Relaxed surfaces of Mg3Rh4Sb (R-3m)

Miller indices refer to the conventional cell with roughly a = 4.5 Å, c = 21.7 Å. A slab's termination, or an adsorbate's site, needn't be the most stable one. Unless it was free, the lattice is the bulk crystal's, which may come from another functional.

A (11-20) slab (15 Mg, 20 Rh and 5 Sb atoms), relaxed in r2SCAN:
40
Lattice="7.6232 0 0 -2.5512 7.1997 0 0 0 23.16" pbc="T T F"
Mg 5.143 1.821 7.04
Mg -0.071 5.379 7.04
Mg 0 0 7.128
Sb 2.536 3.6 7.072
Rh 2.568 0.961 7.319
Rh 0.073 2.724 7.307
Rh 4.999 4.476 7.307
Rh 2.504 6.239 7.319
Rh 6.287 0.906 9.343
Rh -1.215 6.293 9.343
Sb 3.812 0 9.369
Mg 1.183 1.756 9.412
Rh 3.761 2.697 9.388
Mg -1.276 3.6 9.39
Rh 1.311 4.502 9.388
Mg 3.889 5.444 9.412
Mg 0 0 11.58
Rh 2.604 0.913 11.58
Mg 5.182 1.823 11.58
Rh 0.046 2.732 11.58
Sb 2.536 3.6 11.58
Rh 5.026 4.468 11.58
Mg -0.11 5.376 11.58
Rh 2.468 6.287 11.58
Mg 1.183 1.756 13.748
Mg 3.889 5.444 13.748
Sb 3.812 0 13.791
Rh 6.287 0.906 13.817
Rh 3.761 2.697 13.772
Mg -1.276 3.6 13.77
Rh 1.311 4.502 13.772
Rh -1.215 6.293 13.817
Rh 2.568 0.961 15.841
Rh 2.504 6.239 15.841
Rh 0.073 2.724 15.853
Rh 4.999 4.476 15.853
Mg 0 0 16.032
Mg 5.143 1.821 16.12
Sb 2.536 3.6 16.088
Mg -0.071 5.379 16.12

A (01-18) slab (15 Mg, 20 Rh and 5 Sb atoms), relaxed in r2SCAN:
40
Lattice="4.41 0 0 0 12.4641 0 0 0 23.3193" pbc="T T F"
Mg 0 9.311 7.034
Mg 0 3.106 7.217
Mg 0 6.195 7.217
Sb 0 12.445 7.163
Rh 2.205 1.438 7.344
Rh 2.205 4.618 7.38
Rh 2.205 7.787 7.432
Rh 2.205 10.972 7.426
Rh 0 1.505 9.402
Mg 2.205 6.13 9.42
Rh 0 10.831 9.396
Mg 2.205 3.064 9.468
Rh 0 4.667 9.508
Rh 0 7.778 9.49
Sb 2.205 9.337 9.453
Mg 2.205 0.042 9.559
Mg 0 3.018 11.584
Rh 2.205 7.73 11.604
Rh 2.205 10.829 11.6
Rh 2.205 1.56 11.719
Rh 2.205 4.66 11.716
Sb 0 6.195 11.66
Mg 0 9.371 11.735
Mg 0 12.427 11.66
Rh 0 4.612 13.829
Rh 0 7.722 13.811
Mg 2.205 12.347 13.76
Rh 0 1.559 13.923
Sb 2.205 3.053 13.866
Mg 2.205 6.26 13.899
Mg 2.205 9.325 13.852
Rh 0 10.885 13.917
Rh 2.205 1.418 15.893
Rh 2.205 4.602 15.887
Rh 2.205 7.771 15.939
Rh 2.205 10.952 15.975
Mg 0 6.194 16.102
Mg 0 9.284 16.102
Sb 0 12.408 16.156
Mg 0 3.079 16.285

A (0001) slab (6 Mg, 8 Rh and 2 Sb atoms), relaxed in r2SCAN with the first 6 atoms held:
16
Lattice="4.41 0 0 -2.205 3.8192 0 0 0 27.6471" pbc="T T F"
Mg 0 2.546 11.601
Rh 0 0 12.564
Mg 2.205 1.273 13.292
Rh 0 2.546 14.355
Sb 0 0 15.194
Rh 2.205 1.273 16.032
Rh 0 0 7.391
Sb 2.205 1.273 7.954
Rh 0 2.546 8.865
Mg 0 0 9.932
Rh 2.205 1.273 10.646
Mg 0 2.546 17.062
Rh 0 0 17.832
Mg 2.205 1.273 18.787
Rh 0 2.546 19.609
Mg 0 0 20.503

A (01-15) slab (12 Mg, 16 Rh and 4 Sb atoms), relaxed in r2SCAN with the first 12 atoms held:
32
Lattice="4.41 0 0 2.205 9.5993 0 0 0 25.305" pbc="T T F"
Sb 4.41 8.068 10.674
Rh 2.205 6.596 11.071
Mg 4.41 4.956 11.318
Rh 2.205 3.567 11.788
Mg 4.41 2.002 12.103
Rh 2.205 0.437 12.417
Mg 2.205 8.647 12.888
Rh 4.41 7.007 13.135
Sb 2.205 5.535 13.532
Rh 4.41 4.064 13.929
Mg 2.205 2.423 14.177
Rh 4.41 1.034 14.647
Mg 4.409 4.099 7.212
Rh 2.204 2.358 7.619
Sb 4.409 0.936 7.718
Mg 2.205 7.433 8.21
Rh 4.409 9.138 8.316
Rh 4.41 6.113 8.98
Mg 2.205 4.534 9.241
Rh 4.41 2.985 9.545
Mg 2.205 1.577 10.06
Rh 2.205 9.514 10.254
Mg 4.41 9.096 14.94
Rh 2.206 7.544 15.262
Mg 4.41 6.116 15.649
Rh 2.205 4.489 15.983
Sb 4.41 3 16.476
Rh 2.205 1.564 16.646
Mg 2.206 9.552 17.153
Rh 4.411 8.04 17.307
Mg 2.206 6.537 17.777
Rh 4.411 5.084 17.925
